Relaxed point defects in LuIn3O6 (P-3)

Each is one defect in a periodic cell, named by the atoms that it adds and removes. Nearby atoms may have rearranged, and its site needn't be the most stable one. Unless it was free, the lattice is the bulk crystal's, which may come from another functional.

One interstitial In atom (In55Lu18O108, charge +2, atomic moments summing to 0.8 μB), loosely relaxed in r2SCAN:
181
Lattice="8.3116 4.7987 0 0 9.5974 0 0 0 29.2524" pbc="T T T"
Lu 5.527 3.207 0.354
Lu 2.757 8.005 0.353
Lu 8.298 8.006 0.353
O 1.131 1.605 1.249
O 3.568 3.015 1.244
O 0.801 4.998 1.247
O 6.345 4.997 1.248
O 3.904 6.406 1.248
O 0.797 7.816 1.246
O 6.339 7.815 1.244
O 3.572 9.795 1.247
O 6.673 11.205 1.248
Lu 2.759 4.808 2.119
Lu 8.301 4.807 2.127
Lu 5.53 9.607 2.115
Lu 2.761 1.609 2.848
Lu 5.533 6.406 2.848
Lu 8.304 11.206 2.848
O 1.92 3.402 3.73
O 4.401 4.779 3.727
O 1.969 6.244 3.73
O 7.508 6.244 3.742
O 4.692 8.202 3.734
O 1.632 9.579 3.738
O 7.17 9.578 3.73
O 4.739 11.041 3.733
O 7.462 12.997 3.742
In 5.532 3.209 4.59
In 2.768 8.006 4.59
In 8.306 8.013 4.59
In 5.537 9.608 5.245
In 2.766 4.809 5.256
In 8.308 4.809 5.265
O 0.811 1.786 6.148
O 6.367 4.635 6.148
O 1.125 8.014 6.146
O 3.897 3.228 6.151
O 0.835 4.63 6.152
O 3.571 6.579 6.154
O 6.658 8.029 6.171
O 3.613 9.435 6.173
O 6.345 11.37 6.173
In 2.763 1.622 6.944
In 0.007 6.408 6.946
In 5.531 6.4 6.944
In 0.009 3.185 7.676
In 5.555 3.232 7.675
In 2.741 8.011 7.675
O 7.18 6.391 8.544
O 4.702 7.782 8.51
O 1.928 9.789 8.54
O 7.532 9.787 8.514
O 4.379 11.246 8.516
O 7.506 12.634 8.539
O 1.939 3.034 8.575
O 4.715 4.968 8.581
O 1.649 6.416 8.584
In 5.536 9.606 9.04
In 2.767 4.807 9.394
In 8.308 4.807 9.396
In 2.757 1.61 10.053
In 0.005 6.411 10.055
In 5.541 6.395 10.053
O 6.475 8.177 10.783
O 3.833 9.504 10.776
O 6.309 11.137 10.786
O 0.857 1.401 11.019
O 3.572 3.355 11.018
O 1.108 4.829 11.012
O 6.679 4.851 11.014
O 3.627 6.234 11.02
O 0.771 8.169 11.02
In 0.024 3.173 11.805
In 5.55 3.249 11.803
In 2.725 7.992 11.802
In 5.536 9.606 11.964
In 2.766 4.801 12.507
In 8.31 4.802 12.547
O 1.591 3.246 13.424
O 4.7 4.558 13.419
O 1.999 6.586 13.419
O 7.489 6.609 13.435
O 4.55 8.095 13.391
O 1.978 9.395 13.431
O 7.33 9.496 13.385
O 4.725 11.193 13.388
O 7.143 12.788 13.438
In 2.718 1.633 14.232
In 5.529 6.338 14.232
In 0.046 6.424 14.234
In 5.536 9.595 14.621
In 0.041 3.161 15.011
In 5.541 3.254 15.011
In 2.714 7.969 15.008
O 1.167 1.549 15.819
O 3.582 2.985 15.809
O 0.779 4.996 15.812
O 6.37 5.034 15.824
O 3.927 6.403 15.804
O 0.76 7.806 15.824
O 6.346 7.997 15.855
O 3.74 9.696 15.856
O 6.521 11.095 15.853
In 2.759 4.792 16.696
In 8.304 14.389 16.736
In 5.531 9.586 17.28
In 2.733 1.624 17.438
In 5.519 6.345 17.439
In 0.032 6.401 17.44
O 1.899 3.396 18.225
O 4.39 4.745 18.228
O 1.986 6.225 18.222
O 7.497 6.241 18.225
O 1.65 9.566 18.231
O 7.442 12.959 18.224
O 4.759 8.054 18.455
O 7.234 9.69 18.467
O 4.593 11.015 18.46
In 5.528 3.202 19.19
In 2.751 7.983 19.188
In 8.31 7.987 19.19
In 2.759 4.79 19.846
In 8.3 14.388 19.849
In 5.53 9.59 20.204
O 0.814 1.765 20.668
O 3.887 3.207 20.698
O 0.827 4.608 20.702
O 6.351 4.631 20.661
O 3.56 6.561 20.704
O 1.106 7.98 20.657
O 6.687 7.951 20.726
O 3.534 9.409 20.728
O 6.364 11.413 20.733
In 2.745 1.615 21.567
In 0.013 6.387 21.568
In 5.511 6.368 21.567
In 5.534 3.2 22.298
In 2.745 7.991 22.297
In 8.302 7.98 22.299
O 1.942 3.017 23.094
O 4.697 4.966 23.096
O 1.626 6.386 23.098
O 7.167 6.375 23.092
O 4.719 7.83 23.069
O 1.916 9.771 23.091
O 7.45 9.764 23.071
O 4.405 11.171 23.072
O 7.494 12.621 23.089
In 2.756 4.794 23.978
In 8.296 4.794 23.987
In 5.525 9.593 23.998
In 2.755 1.592 24.653
In 5.529 6.396 24.653
In 8.293 11.196 24.654
O 0.828 1.406 25.513
O 3.551 3.361 25.503
O 1.116 4.823 25.503
O 6.659 4.826 25.515
O 3.598 6.207 25.502
O 0.778 8.161 25.515
O 6.318 8.162 25.512
O 3.889 9.624 25.512
O 6.367 11.003 25.51
Lu 5.525 3.201 26.396
Lu 2.754 7.998 26.396
Lu 8.296 7.998 26.396
Lu 2.754 4.801 27.115
Lu 8.296 4.801 27.124
Lu 5.525 9.6 27.128
O 1.611 3.206 27.996
O 4.71 4.612 27.995
O 1.946 6.59 27.999
O 7.486 6.593 28
O 4.381 8.002 27.997
O 1.942 9.41 27.997
O 7.483 9.412 27.996
O 4.714 11.391 28
O 7.151 12.801 27.998
Lu 2.754 1.604 28.889
Lu 5.524 6.403 28.89
Lu 8.296 11.202 28.89

O in place of one Lu atom (In54Lu17O109, charge +1), loosely relaxed in r2SCAN:
180
Lattice="8.3116 4.7987 0 0 9.5974 0 0 0 29.2524" pbc="T T T"
Lu 8.307 7.983 0.244
Lu 2.776 7.998 0.349
Lu 5.549 12.783 0.371
O 1.174 1.586 1.275
O 3.627 2.974 1.297
O 0.805 4.99 1.291
O 6.298 4.957 1.309
O 3.875 6.4 1.276
O 0.843 7.839 1.276
O 6.336 7.782 1.272
O 3.609 9.75 1.277
O 6.701 11.248 1.314
Lu 2.755 4.771 2.16
Lu 8.296 4.825 2.158
Lu 5.582 9.595 2.156
Lu 0.018 6.406 2.909
Lu 5.526 6.405 2.899
Lu 2.779 11.175 2.901
O 1.934 3.379 3.762
O 4.405 4.764 3.759
O 1.998 6.228 3.759
O 7.512 6.24 3.756
O 4.697 8.205 3.756
O 1.629 9.557 3.752
O 7.192 9.573 3.762
O 4.763 11.026 3.761
O 7.472 13.002 3.764
In 5.546 3.201 4.649
In 0.005 3.2 4.652
In 2.775 7.999 4.655
In 2.778 4.799 5.327
In 0.002 9.597 5.326
In 5.546 9.601 5.326
O 0.821 1.774 6.19
O 3.901 3.199 6.19
O 0.834 4.629 6.19
O 6.37 4.632 6.192
O 3.597 6.576 6.192
O 1.129 7.996 6.187
O 6.67 8.002 6.188
O 3.599 9.431 6.189
O 6.367 11.376 6.192
In 2.772 1.602 7.053
In 0.002 6.398 7.054
In 5.545 6.401 7.054
In 0.002 3.201 7.753
In 5.543 3.202 7.753
In 2.773 8 7.753
O 1.952 3.02 8.602
O 4.72 4.975 8.605
O 1.641 6.403 8.607
O 7.182 6.404 8.608
O 4.722 7.82 8.603
O 1.949 9.772 8.604
O 7.49 9.772 8.604
O 4.411 11.203 8.608
O 7.493 12.618 8.603
In -0.001 0.002 9.452
In 2.77 4.802 9.452
In 5.54 9.601 9.452
In 2.769 1.602 10.16
In 5.54 6.4 10.161
In 8.311 11.199 10.161
O 0.822 1.429 11.016
O 3.586 3.383 11.017
O 1.13 4.801 11.014
O 6.671 4.802 11.014
O 3.593 6.227 11.016
O 0.816 8.181 11.017
O 6.357 8.182 11.018
O 3.901 9.601 11.015
O 6.364 11.026 11.017
In 5.539 3.203 11.858
In 2.769 8.002 11.859
In 8.309 8.001 11.86
In -0.001 0.005 12.564
In 2.769 4.804 12.564
In 5.54 9.603 12.564
O 1.637 3.209 13.432
O 4.718 4.623 13.426
O 1.948 6.576 13.428
O 7.489 6.576 13.431
O 4.408 8.007 13.431
O 1.947 9.421 13.425
O 7.489 9.421 13.428
O 4.718 11.375 13.428
O 7.178 12.806 13.431
In 2.769 1.605 14.262
In 5.538 6.405 14.264
In 8.309 11.203 14.264
In 5.538 3.205 14.969
In 2.767 8.004 14.971
In 8.308 8.004 14.973
O 1.125 1.607 15.834
O 3.594 3.03 15.842
O 0.811 4.986 15.843
O 6.347 4.985 15.843
O 3.896 6.41 15.838
O 0.823 7.828 15.839
O 6.361 7.83 15.84
O 3.578 9.783 15.84
O 6.666 11.207 15.837
In 2.765 4.808 16.668
In 8.304 4.806 16.661
In 5.532 9.606 16.665
In 2.758 1.61 17.372
In 5.535 6.415 17.376
In 8.307 11.202 17.375
O 1.94 3.382 18.244
O 4.399 4.823 18.247
O 7.484 6.228 18.244
O 7.172 9.608 18.247
O 4.705 11.016 18.243
O 7.486 12.977 18.236
O 1.939 6.231 18.257
O 4.709 8.181 18.26
O 1.636 9.614 18.256
In 5.529 3.207 19.037
In 2.759 8.013 19.09
In 8.305 8.01 19.077
In 2.76 4.819 19.779
In 8.302 4.804 19.766
In 5.535 9.608 19.776
O 3.885 3.208 20.611
O 6.354 4.629 20.627
O 6.359 11.38 20.636
O 0.792 1.78 20.665
O 0.824 4.623 20.662
O 3.58 6.604 20.667
O 1.125 8.036 20.677
O 6.664 8.014 20.656
O 3.594 9.433 20.701
In 5.537 6.407 21.44
In 2.743 1.631 21.454
In 0.005 6.401 21.472
In 5.519 3.215 22.122
In 2.787 8.025 22.217
In 8.298 7.993 22.205
O 4.675 4.959 23.007
O 7.164 6.349 23.028
O 1.637 6.448 23.04
O 4.387 11.24 23.009
O 7.439 12.566 23.037
O 1.936 3.02 23.066
O 4.777 7.835 23.124
O 1.924 9.814 23.142
O 7.479 9.753 23.066
In 5.525 9.693 23.827
In 8.247 14.318 23.841
In 2.747 4.82 23.91
In 5.53 6.281 24.532
In 2.813 11.214 24.559
In 8.31 11.224 24.611
O 1.238 4.989 25.435
O 0.816 8.301 25.436
O 3.986 9.578 25.433
O 0.513 1.701 25.465
O 3.54 3.317 25.5
O 6.664 4.768 25.464
O 3.673 6.206 25.485
O 6.388 10.945 25.468
O 6.84 7.859 25.572
O 8.208 7.717 25.9
Lu 2.784 7.986 26.38
Lu 5.513 12.763 26.424
Lu 2.636 4.711 27.098
Lu 8.26 4.863 27.128
Lu 5.698 9.548 27.111
O 4.438 7.999 27.948
O 1.957 9.432 27.933
O 4.673 4.559 27.986
O 1.964 6.591 27.983
O 4.798 11.297 28
O 7.183 12.813 27.981
O 1.733 3.174 28.167
O 7.442 6.425 28.233
O 7.458 9.492 28.186
Lu 5.474 6.356 28.941
Lu 2.821 11.157 28.943
Lu 0.02 6.425 28.962

O in place of one Lu atom (In54Lu17O109, charge -1), loosely relaxed in r2SCAN:
180
Lattice="8.3116 4.7987 0 0 9.5974 0 0 0 29.2524" pbc="T T T"
Lu 8.292 7.992 0.203
Lu 5.535 3.195 0.357
Lu 2.766 7.996 0.36
O 1.16 1.599 1.303
O 3.634 2.965 1.324
O 0.793 5.006 1.3
O 6.284 4.953 1.324
O 3.856 6.394 1.298
O 6.322 7.784 1.294
O 0.834 7.85 1.296
O 3.604 9.741 1.301
O 6.685 11.264 1.326
Lu 2.74 4.755 2.142
Lu 8.281 4.838 2.144
Lu 5.583 9.597 2.148
Lu 0.014 6.414 2.887
Lu 5.512 6.402 2.884
Lu 2.773 11.17 2.893
O 1.931 3.373 3.789
O 4.392 4.766 3.787
O 1.986 6.226 3.784
O 7.494 6.237 3.787
O 4.696 8.203 3.786
O 1.622 9.559 3.781
O 7.189 9.583 3.786
O 4.753 11.023 3.793
O 7.47 13 3.792
In 5.539 3.201 4.637
In 2.77 7.999 4.648
In 8.31 7.998 4.637
In 2.775 4.796 5.31
In 8.308 4.798 5.311
In 5.543 9.603 5.312
O 0.816 1.771 6.211
O 3.898 3.205 6.214
O 0.836 4.629 6.209
O 6.372 4.63 6.215
O 3.589 6.571 6.217
O 1.127 8.006 6.214
O 6.668 8.009 6.209
O 3.603 9.428 6.215
O 6.361 11.372 6.216
In 2.771 1.602 7.042
In 0.003 6.399 7.042
In 5.544 6.401 7.042
In 0.005 3.202 7.741
In 5.547 3.202 7.743
In 2.775 8 7.746
O 1.952 3.017 8.614
O 4.728 4.971 8.619
O 1.645 6.406 8.622
O 7.186 6.409 8.621
O 4.724 7.817 8.615
O 1.956 9.77 8.619
O 7.499 9.769 8.617
O 4.415 11.206 8.622
O 7.495 12.615 8.616
In 0.004 0.004 9.445
In 2.776 4.801 9.446
In 5.547 9.602 9.445
In 0.007 6.4 10.157
In 5.549 6.4 10.158
In 2.777 11.198 10.157
O 0.832 1.429 11.021
O 3.593 3.382 11.023
O 1.139 4.801 11.017
O 6.68 4.801 11.017
O 3.603 6.228 11.021
O 0.823 8.181 11.022
O 6.364 8.182 11.023
O 3.91 9.6 11.016
O 6.374 11.027 11.021
In 0.007 3.202 11.861
In 5.547 3.202 11.861
In 2.777 8.001 11.861
In 2.78 4.802 12.564
In 0.009 9.602 12.564
In 5.55 9.601 12.564
O 1.649 3.206 13.432
O 4.731 4.622 13.423
O 1.955 6.573 13.425
O 7.496 6.573 13.426
O 4.419 8.004 13.431
O 1.961 9.42 13.422
O 7.501 9.42 13.423
O 4.726 11.372 13.426
O 7.19 12.804 13.431
In 2.779 1.604 14.273
In 0.008 6.402 14.273
In 5.549 6.402 14.273
In 0.009 3.203 14.977
In 2.778 8.002 14.976
In 5.549 12.8 14.976
O 1.138 1.602 15.828
O 3.604 3.032 15.836
O 0.824 4.983 15.836
O 6.365 4.982 15.838
O 3.908 6.402 15.83
O 0.834 7.829 15.837
O 6.374 7.83 15.834
O 3.593 9.781 15.837
O 6.679 11.199 15.83
In 0.007 0.005 16.685
In 2.775 4.804 16.687
In 5.546 9.599 16.684
In 2.773 1.606 17.387
In 0.006 6.398 17.389
In 5.549 6.404 17.388
O 1.945 3.375 18.241
O 4.41 4.811 18.243
O 1.956 6.22 18.243
O 7.499 6.222 18.239
O 4.72 8.173 18.241
O 1.645 9.608 18.248
O 7.186 9.601 18.246
O 4.726 11.014 18.231
O 7.493 12.972 18.233
In 0.002 3.202 19.114
In 5.54 3.202 19.075
In 2.773 8.005 19.096
In -0.001 0.001 19.803
In 2.769 4.8 19.809
In 5.545 9.602 19.801
O 3.896 3.184 20.613
O 6.354 4.627 20.619
O 3.59 6.59 20.647
O 1.134 8 20.637
O 6.36 11.388 20.631
O 0.8 1.78 20.661
O 0.825 4.621 20.657
O 6.672 8.007 20.651
O 3.601 9.423 20.656
In 2.754 1.601 21.494
In 5.544 6.399 21.472
In 8.31 11.2 21.49
In 5.528 3.21 22.182
In 2.78 7.993 22.222
In 8.304 7.995 22.267
O 1.961 3.018 23.026
O 4.668 4.968 23.001
O 1.633 6.402 23.029
O 7.156 6.356 23.016
O 1.949 9.764 23.041
O 7.449 9.79 23.016
O 4.391 11.223 23.032
O 7.472 12.623 23.029
O 4.759 7.826 23.074
In 2.74 4.792 23.933
In 5.523 9.658 23.875
In 8.303 14.376 23.916
In 5.523 6.326 24.553
In 2.762 11.189 24.616
In 8.278 11.223 24.604
O 0.799 1.384 25.398
O 1.084 4.871 25.417
O 8.137 7.997 25.385
O 3.973 9.549 25.436
O 3.548 3.349 25.472
O 6.642 4.817 25.466
O 3.618 6.207 25.456
O 6.707 8.086 25.456
O 0.796 8.189 25.462
O 6.351 10.981 25.463
Lu 5.52 3.204 26.43
Lu 2.757 7.981 26.408
Lu 2.589 4.686 27.089
Lu 8.285 4.964 27.1
Lu 5.681 9.557 27.128
O 4.625 4.573 27.983
O 1.96 6.571 27.987
O 4.417 8.005 27.96
O 1.944 9.411 27.976
O 4.771 11.316 27.991
O 7.174 12.859 27.975
O 1.739 3.172 28.185
O 7.4 6.469 28.195
O 7.431 9.534 28.194
Lu 5.464 6.359 28.933
Lu 0.003 6.462 28.94
Lu 2.802 11.159 28.95

O in place of one Lu atom (In54Lu17O109, charge -2, atomic moments summing to 0.9 μB), loosely relaxed in r2SCAN:
180
Lattice="8.3116 4.7987 0 0 9.5974 0 0 0 29.2524" pbc="T T T"
Lu 8.296 8 0.199
Lu 5.542 3.202 0.343
Lu 2.776 7.999 0.36
O 1.165 1.61 1.327
O 3.646 2.966 1.347
O 0.791 5.007 1.327
O 6.287 4.955 1.346
O 3.865 6.395 1.324
O 6.334 7.783 1.321
O 0.841 7.85 1.323
O 3.609 9.747 1.327
O 6.689 11.273 1.346
Lu 2.743 4.754 2.141
Lu 8.285 4.843 2.143
Lu 5.593 9.601 2.146
Lu 0.019 6.419 2.889
Lu 5.513 6.403 2.888
Lu 2.781 11.171 2.894
O 1.939 3.373 3.811
O 4.394 4.769 3.812
O 1.987 6.225 3.807
O 7.496 6.233 3.81
O 4.703 8.204 3.809
O 1.627 9.564 3.804
O 7.191 9.589 3.808
O 4.757 11.02 3.817
O 7.478 13.003 3.816
In 0.001 3.201 4.637
In 5.544 3.202 4.64
In 2.774 7.998 4.654
In 0.002 0 5.318
In 2.776 4.797 5.318
In 5.547 9.602 5.32
O 0.818 1.772 6.23
O 3.902 3.207 6.234
O 0.84 4.626 6.23
O 6.379 4.628 6.236
O 3.59 6.571 6.237
O 1.132 8.007 6.233
O 6.671 8.01 6.228
O 3.608 9.427 6.236
O 6.363 11.371 6.237
In 2.775 1.603 7.049
In 0.006 6.399 7.048
In 5.548 6.401 7.048
In 0.007 3.201 7.747
In 5.549 12.799 7.75
In 2.778 8 7.754
O 1.953 3.018 8.628
O 4.731 4.97 8.633
O 1.648 6.408 8.635
O 7.189 6.41 8.635
O 4.726 7.817 8.629
O 1.959 9.77 8.632
O 7.502 9.769 8.631
O 4.418 11.207 8.637
O 7.496 12.615 8.63
In 0.006 0.003 9.451
In 2.778 4.801 9.451
In 5.549 9.601 9.452
In 0.008 6.4 10.163
In 5.549 6.4 10.163
In 2.778 11.199 10.163
O 0.833 1.428 11.028
O 3.593 3.382 11.028
O 1.14 4.802 11.022
O 6.681 4.802 11.022
O 3.604 6.227 11.027
O 0.823 8.181 11.028
O 6.364 8.181 11.028
O 3.91 9.601 11.022
O 6.375 11.026 11.028
In 0.007 3.202 11.864
In 5.548 3.202 11.864
In 2.777 8.001 11.863
In 0.008 0.004 12.571
In 2.778 4.803 12.571
In 5.549 9.602 12.571
O 1.646 3.205 13.425
O 4.731 4.622 13.418
O 1.952 6.576 13.419
O 7.493 6.576 13.42
O 4.416 8.004 13.425
O 1.96 9.421 13.417
O 7.501 9.421 13.417
O 4.722 11.375 13.421
O 7.187 12.803 13.427
In 2.775 1.604 14.276
In 0.005 6.403 14.276
In 5.545 6.403 14.275
In 0.005 3.203 14.982
In 5.545 3.203 14.982
In 2.775 8.002 14.981
O 1.134 1.599 15.812
O 3.595 3.034 15.82
O 0.825 4.985 15.819
O 6.366 4.986 15.82
O 3.905 6.399 15.815
O 0.827 7.831 15.819
O 6.367 7.831 15.815
O 3.593 9.784 15.819
O 6.675 11.196 15.814
In 0.003 0.005 16.688
In 2.772 4.804 16.691
In 5.544 9.6 16.685
In 2.772 1.609 17.392
In 0.001 6.399 17.393
In 5.548 6.403 17.391
O 1.939 3.378 18.219
O 4.41 4.802 18.214
O 1.956 6.221 18.212
O 7.499 6.227 18.22
O 4.718 8.177 18.209
O 1.642 9.604 18.215
O 7.185 9.595 18.223
O 4.73 11.021 18.203
O 7.482 12.976 18.203
In 0.002 3.203 19.129
In 5.538 3.202 19.078
In 2.772 8.005 19.078
In 2.764 4.798 19.81
In 0.002 9.597 19.803
In 5.545 9.602 19.801
O 0.802 1.78 20.635
O 3.897 3.181 20.59
O 0.819 4.621 20.632
O 6.351 4.626 20.591
O 3.606 6.589 20.588
O 1.126 7.983 20.582
O 6.672 8.004 20.624
O 3.592 9.436 20.599
O 6.368 11.388 20.606
In 2.751 1.603 21.496
In 0 6.395 21.499
In 5.548 6.4 21.458
In 5.542 3.204 22.185
In 2.782 7.988 22.183
In 8.296 7.984 22.313
O 1.964 3.023 23.008
O 4.661 4.962 22.967
O 7.159 6.325 22.995
O 1.643 6.4 22.966
O 4.75 7.822 23.003
O 1.965 9.75 22.978
O 7.426 9.785 23.003
O 4.395 11.22 23.009
O 7.485 12.619 23.019
In 2.745 4.812 23.937
In 0.044 9.56 23.945
In 5.487 9.642 23.879
In 5.525 6.292 24.525
In 2.766 1.603 24.627
In 8.294 11.168 24.623
O 7.788 8.043 25.337
O 0.915 1.252 25.403
O 1.232 4.957 25.402
O 6.355 8.106 25.43
O 3.953 9.559 25.442
O 3.603 3.352 25.459
O 6.661 4.804 25.459
O 3.675 6.238 25.463
O 0.787 8.12 25.48
O 6.351 10.978 25.466
Lu 5.551 3.208 26.423
Lu 2.754 7.976 26.393
Lu 0.009 0.192 27.061
Lu 2.602 4.69 27.053
Lu 5.656 9.566 27.128
O 4.652 4.579 27.994
O 1.986 6.562 28.024
O 4.413 8.021 28.005
O 1.944 9.402 28.017
O 4.764 11.334 28.009
O 7.192 12.864 27.996
O 1.755 3.194 28.217
O 7.411 6.465 28.217
O 7.407 9.547 28.227
Lu 5.466 6.363 28.926
Lu 0.017 6.473 28.934
Lu 2.806 11.162 28.948

O in place of one In atom (In53Lu18O109, charge -1), loosely relaxed in r2SCAN:
180
Lattice="8.3116 4.7987 0 0 9.5974 0 0 0 29.2524" pbc="T T T"
Lu 2.746 8.038 0.364
Lu 8.299 7.951 0.369
Lu 5.593 12.798 0.367
O 1.162 1.574 1.224
O 3.615 3.053 1.231
O 0.842 4.944 1.233
O 6.367 5.008 1.218
O 3.875 6.411 1.231
O 0.803 7.789 1.233
O 6.3 7.845 1.18
O 3.648 9.822 1.192
O 6.686 11.124 1.193
Lu 2.781 4.808 2.156
Lu 5.547 9.594 2.161
Lu 0.003 9.583 2.356
Lu 2.785 1.623 2.836
Lu 5.543 6.399 2.832
Lu 0.001 6.357 2.856
O 7.491 6.383 3.557
O 1.8 9.531 3.569
O 7.333 12.86 3.551
O 1.942 3.417 3.761
O 4.42 4.797 3.804
O 1.973 6.265 3.796
O 4.713 8.176 3.767
O 7.195 9.544 3.778
O 4.73 11.022 3.792
In 0.011 3.094 4.649
In 2.757 8.059 4.584
In 5.605 12.799 4.629
In 2.757 4.805 5.303
In 5.551 9.57 5.282
O 0.907 1.954 6.242
O 3.937 3.245 6.215
O 0.831 4.707 6.222
O 3.527 6.62 6.23
O 6.653 7.982 6.217
O 0.72 8.205 6.184
O 3.554 9.384 6.207
O 6.322 11.317 6.245
O 6.425 4.504 6.269
O 8.271 14.186 6.276
In 2.78 1.604 7.006
In 5.568 6.38 7.035
In 8.232 11.15 7.12
In 0.038 3.19 7.741
In 2.837 8.008 7.796
In 5.508 12.757 7.783
O 4.725 4.985 8.593
O 1.633 6.448 8.599
O 7.182 6.403 8.627
O 4.759 7.81 8.632
O 1.96 9.748 8.614
O 4.402 11.157 8.618
O 1.986 3.03 8.655
O 7.515 9.73 8.671
O 7.447 12.565 8.674
In 2.772 4.82 9.444
In 8.31 14.38 9.393
In 5.559 9.585 9.481
In 2.773 1.6 10.154
In 0.005 6.399 10.203
In 5.563 6.388 10.163
O 0.825 1.419 11.009
O 3.606 3.381 11.025
O 1.146 4.806 11.025
O 6.681 4.783 11.009
O 3.602 6.226 11.008
O 0.83 8.181 11.02
O 6.361 8.167 11.049
O 3.907 9.598 11.026
O 6.368 11.008 11.045
In 0.012 3.193 11.859
In 2.778 7.998 11.866
In 5.548 12.792 11.869
In 0.008 9.597 12.547
In 2.785 4.795 12.565
In 5.546 9.592 12.587
O 1.647 3.199 13.424
O 4.73 4.617 13.426
O 1.957 6.569 13.424
O 7.498 6.566 13.426
O 4.413 7.993 13.434
O 1.955 9.414 13.424
O 7.504 9.413 13.426
O 4.723 11.368 13.436
O 7.189 12.797 13.426
In 0.006 6.399 14.273
In 5.55 6.396 14.275
In 2.77 11.195 14.273
In 0.004 3.197 14.977
In 2.774 7.994 14.98
In 5.545 12.792 14.982
O 1.135 1.596 15.828
O 3.597 3.022 15.831
O 0.822 4.976 15.834
O 6.363 4.974 15.836
O 3.906 6.392 15.83
O 0.828 7.819 15.831
O 6.369 7.821 15.83
O 3.592 9.774 15.835
O 6.677 11.19 15.828
In 2.774 4.794 16.686
In 0.004 9.593 16.684
In 5.544 9.593 16.686
In 0.005 6.394 17.391
In 5.546 6.394 17.391
In 2.776 11.194 17.391
O 1.952 3.37 18.237
O 4.415 4.794 18.238
O 1.958 6.213 18.235
O 7.5 6.214 18.234
O 4.723 8.168 18.237
O 1.645 9.593 18.236
O 7.185 9.593 18.238
O 4.729 11.012 18.236
O 7.493 12.967 18.236
In 0.004 3.196 19.095
In 2.775 7.994 19.095
In 5.546 12.793 19.096
In 2.776 4.794 19.804
In 0.006 9.593 19.803
In 5.546 9.593 19.805
O 0.826 1.777 20.641
O 3.906 3.189 20.637
O 0.825 4.622 20.64
O 6.366 4.622 20.64
O 3.597 6.576 20.64
O 1.135 7.988 20.636
O 6.676 7.988 20.637
O 3.594 9.42 20.639
O 6.368 11.374 20.641
In 0.004 6.393 21.507
In 5.545 6.393 21.507
In 2.774 11.192 21.507
In 0.003 3.194 22.209
In 2.775 7.993 22.209
In 5.546 12.791 22.21
O 1.956 3.02 23.045
O 4.712 4.964 23.045
O 1.649 6.388 23.045
O 7.19 6.388 23.048
O 4.728 7.82 23.044
O 1.941 9.763 23.047
O 7.482 9.764 23.044
O 4.419 11.187 23.046
O 7.499 12.619 23.045
In 2.772 4.793 23.943
In 0.002 9.593 23.949
In 5.543 9.593 23.948
In 0.002 6.395 24.609
In 5.542 6.392 24.61
In 2.77 11.192 24.61
O 0.844 1.401 25.48
O 3.566 3.362 25.475
O 1.135 4.822 25.477
O 6.675 4.824 25.484
O 3.613 6.202 25.474
O 0.794 8.161 25.48
O 6.334 8.16 25.476
O 3.908 9.626 25.478
O 6.387 10.998 25.474
Lu 2.775 8.001 26.38
Lu 8.309 7.996 26.382
Lu 5.543 12.789 26.382
Lu 2.771 4.797 27.103
Lu -0.001 9.593 27.117
Lu 5.546 9.595 27.115
O 1.623 3.201 27.971
O 4.73 4.599 27.969
O 1.967 6.593 27.971
O 7.478 6.587 27.963
O 4.389 7.997 27.96
O 1.97 9.429 27.961
O 7.51 9.399 27.964
O 4.735 11.394 27.965
O 7.184 12.772 27.965
Lu 2.782 1.621 28.896
Lu 0.021 6.375 28.903
Lu 5.519 6.394 28.893
